Relaxed crystal structures

Li2VO(P2O7) (P21/c), relaxed in r2SCAN+U:
{"group": "P2_1/c", "cell": {"a": 7.442, "b": 12.496, "c": 6.178, "beta": 97.9}, "sites": [["Li", "4e", 0.0572, 0.1142, 0.458], ["Li", "4e", 0.4037, 0.2429, 0.2996], ["V", "4e", 0.2745, 0.581, 0.7527], ["P", "4e", 0.1371, 0.1427, 0.9662], ["P", "4e", 0.3298, 0.5247, 0.2624], ["O", "4e", 0.0278, 0.6428, 0.7107], ["O", "4e", 0.1209, 0.0734, 0.1625], ["O", "4e", 0.1992, 0.5367, 0.0479], ["O", "4e", 0.2135, 0.2465, 0.5172], ["O", "4e", 0.278, 0.5992, 0.4361], ["O", "4e", 0.3001, 0.0944, 0.8434], ["O", "4e", 0.4008, 0.6814, 0.8383], ["O", "4e", 0.4733, 0.0322, 0.2715]]}

Na2VO(P2O7) (P4bm), relaxed in r2SCAN+U:
{"group": "P4bm", "cell": {"a": 8.251, "c": 4.88}, "sites": [["Na", "4c", 0.3256, 0.8256, 0.02], ["V", "2a", 0, 0, 0.5732], ["P", "4c", 0.1293, 0.6293, 0.5594], ["O", "2b", 0, 0.5, 0.6818], ["O", "4c", 0.1281, 0.6281, 0.2543], ["O", "8d", 0.2873, 0.5772, 0.6967], ["O", "2a", 0, 0, 0.2473]]}

LiVPO4 (Pnma), relaxed in r2SCAN+U:
{"group": "Pnma", "cell": {"a": 10.344, "b": 6.012, "c": 4.698}, "sites": [["Li", "4a", 0, 0, 0], ["V", "4c", 0.2737, 0.25, 0.9797], ["P", "4c", 0.0901, 0.25, 0.4106], ["O", "4c", 0.0951, 0.25, 0.7346], ["O", "4c", 0.4517, 0.25, 0.2098], ["O", "8d", 0.1599, 0.0463, 0.2728]]}

LiVPO4 (P4122), relaxed in r2SCAN+U:
{"group": "P4_122", "cell": {"a": 5.698, "c": 8.039}, "sites": [["Li", "4a", 0, 0.2219, 0], ["V", "4b", 0.5, 0.2474, 0], ["P", "4c", 0.2482, 0.2482, 0.375], ["O", "8d", 0.0275, 0.2508, 0.2639], ["O", "8d", 0.4724, 0.2511, 0.2634]]}

LiVPO4 (P4122), relaxed in r2SCAN:
{"group": "P4_122", "cell": {"a": 5.683, "c": 8.019}, "sites": [["Li", "4a", 0, 0.226, 0], ["V", "4b", 0.5, 0.2511, 0], ["P", "4c", 0.2469, 0.2469, 0.375], ["O", "8d", 0.0251, 0.2511, 0.2643], ["O", "8d", 0.4713, 0.2509, 0.2628]]}

Li6V9O8(PO4)4 (P-3m1), relaxed in r2SCAN+U:
{"group": "P-3m1", "cell": {"a": 5.787, "c": 14.165}, "sites": [["V", "1a", 0, 0, 0], ["V", "3e", 0.5, 0, 0], ["V", "3f", 0.5, 0, 0.5], ["V", "2d", "2/3", "1/3", 0.3283], ["Li", "6i", 0.839, 0.161, 0.1617], ["P", "2c", 0, 0, 0.3717], ["P", "2d", "1/3", "2/3", 0.2909], ["O", "2d", "2/3", "1/3", 0.0868], ["O", "6i", 0.1646, 0.8354, 0.0776], ["O", "2c", 0, 0, 0.2673], ["O", "6i", 0.4802, 0.5198, 0.2624], ["O", "2d", "1/3", "2/3", 0.408], ["O", "6i", 0.8538, 0.1462, 0.4146]]}

Zn2VPO6 (R3), relaxed in r2SCAN+U:
{"group": "R3", "cell": {"a": 4.951, "c": 12.885}, "sites": [["Zn", "3a", 0, 0, 0.288], ["Zn", "3a", 0, 0, 0.7852], ["V", "3a", 0, 0, 0.5145], ["P", "3a", 0, 0, 0.012], ["O", "9b", 0.0417, 0.3069, 0.0846], ["O", "9b", 0.9651, 0.7038, 0.9306]]}
